Relaxed structures: Pnma CaSnO3(001) on F-43m GaAs(110)

1 cell of CaSnO3(001) on 2 of GaAs(110), with [100] along [001]; the film is strained by +1.3% and −0.6% in the plane and −0.2% along its normal. The learned potential PET-MAD placed the film on the substrate, for up to three pairs of terminations. DFT then relaxed up to 6 Å on each side of the interface, with the rest of the substrate held and the rest of the film rigid, and the same atoms of each slab alone.

The strained slab of Pnma CaSnO3(001) alone (14 Ca, 42 O and 14 Sn atoms), relaxed in r2SCAN+rVV10:
70
Lattice="0 5.6497 0 -7.9899 0 0 0 0 32" pbc="T T F"
O -7.907 1.322 6.869
O -4.085 1.32 6.867
O -2.001 4.838 7.139
Ca -2.001 2.416 7.359
Ca -5.994 2.389 7.62
Sn -3.924 5.276 7.821
Sn -0.08 5.276 7.822
O -5.997 4.792 7.939
O -3.641 3.455 8.782
O -0.366 3.457 8.784
O -3.65 0.496 9.607
O -0.356 0.496 9.607
O -5.998 2.052 9.9
Sn -3.999 2.304 10.479
Sn -0.006 2.305 10.477
Ca -2.002 4.804 10.486
Ca -5.997 5.399 10.566
O -2.002 2.528 11.034
O -7.551 3.976 11.594
O -4.444 3.976 11.593
O -7.565 1.187 12.168
O -4.433 1.186 12.166
O -2.002 5.352 12.694
Ca -5.999 2.61 13.173
Sn -4 5.143 13.25
Ca -1.998 2.024 13.329
Sn -0.005 5.142 13.25
O -5.997 4.933 13.806
O -3.57 3.449 14.333
O -0.438 3.451 14.334
O -3.569 0.624 14.917
O -0.434 0.623 14.919
O -5.997 2.112 15.445
Ca -1.998 4.848 15.924
Sn -4 2.317 16.001
Sn -0.005 2.317 16.002
Ca -5.999 5.435 16.077
O -2.002 2.525 16.558
O -7.566 4.012 17.083
O -4.429 4.012 17.082
O -7.565 1.187 17.669
O -4.433 1.186 17.668
O -2.002 5.352 18.195
Ca -5.999 2.61 18.675
Ca -1.998 2.024 18.83
Sn -4 5.143 18.751
Sn -0.005 5.142 18.752
O -5.997 4.933 19.308
O -3.57 3.449 19.834
O -0.438 3.451 19.836
O -3.557 0.66 20.407
O -0.449 0.662 20.406
O -5.998 2.112 20.968
Ca -2.003 4.884 21.433
Sn -4.001 2.331 21.526
Sn -0.003 2.332 21.528
Ca -5.995 5.474 21.511
O -2.002 2.585 22.102
O -7.649 4.147 22.394
O -4.345 4.146 22.395
O -7.638 1.186 23.227
O -4.358 1.182 23.223
O -2.002 5.5 24.09
Sn -7.916 5.009 24.188
Sn -4.075 5.009 24.19
Ca -1.999 2.242 24.38
Ca -5.996 2.213 24.65
O -5.996 5.463 24.886
O -3.914 3.302 25.138
O -0.086 3.305 25.14
